Relaxed point defects in InCu2GaSe4 (Pmn21)

Each is one defect in a periodic cell, named by the atoms that it adds and removes. Nearby atoms may have rearranged, and its site needn't be the most stable one. Unless it was free, the lattice is the bulk crystal's, which may come from another functional.

One Cu vacancy (Cu15Ga8In8Se32), relaxed in r2SCAN:
63
Lattice="8.0323 6.9493 -6.6319 8.0323 -6.9493 -6.6319 -8.0323 -6.9493 -6.6319" pbc="T T T"
Cu 6.087 -4.714 -16.585
Se 8.119 -5.79 -15.928
Se 4.021 -5.606 -15.698
In 0.059 -12.763 -13.251
Cu 2.016 -9.311 -13.283
Ga 4.024 -5.773 -13.26
In 8.044 -5.842 -13.34
Cu 2.013 -2.268 -13.278
Cu 6.014 -2.285 -13.301
Cu 10.043 -2.284 -13.344
Se 4.002 -8.099 -12.569
Se 4.022 -1.136 -12.571
Se 12.04 -1.148 -12.577
Se 0.016 -8.286 -12.374
Se 10.144 -4.551 -12.401
Se 2.109 -4.538 -12.388
Se 5.943 -4.55 -12.394
Se -0.014 -1.329 -12.375
Se 8.035 -1.337 -12.387
Se 2.126 -11.511 -12.313
Cu -2.009 -4.663 -9.988
Cu 2.003 -4.658 -9.974
Cu 6.036 -4.657 -9.984
Cu 10.028 -4.669 -10
Cu 10.033 2.29 -9.977
Ga 0.039 -8.129 -9.921
In 3.963 -8.08 -9.93
Ga 8.023 -1.18 -9.949
Ga -0.022 -1.144 -9.928
In 12.043 -1.11 -9.95
In 4.005 -1.038 -9.937
Cu 5.968 2.239 -9.948
Se -0.007 -5.787 -9.261
Se 8.032 -5.799 -9.256
Se 8.024 1.152 -9.266
Se -1.901 -9.365 -9.079
Se 1.897 -9.401 -9.096
Se -4.021 -5.618 -9.084
Se 4.024 -5.611 -9.07
Se -1.922 -2.414 -9.063
Se 1.907 -2.397 -9.085
Se 6.104 -2.395 -9.075
Se 9.935 -2.414 -9.073
Se 3.918 1.387 -9.072
Cu 2.015 -2.28 -6.678
Cu 6.033 -2.288 -6.657
Ga 4.031 1.175 -6.683
Cu 6.013 4.668 -6.674
In -0.009 -5.831 -6.636
Ga 4.031 -5.766 -6.633
Ga -4.056 -5.747 -6.642
Cu -2.025 -2.288 -6.648
In 8.034 1.107 -6.64
Se 4.022 -1.151 -5.951
Se 2.11 -4.54 -5.757
Se -0.001 -1.331 -5.755
Se 5.93 2.407 -5.761
Se -2.116 -4.55 -5.743
Se 5.943 -4.549 -5.745
Ga -0.013 -1.176 -3.319
In 4.026 -1.121 -3.328
Se -1.924 -2.411 -2.452
Se 1.906 -2.4 -2.433
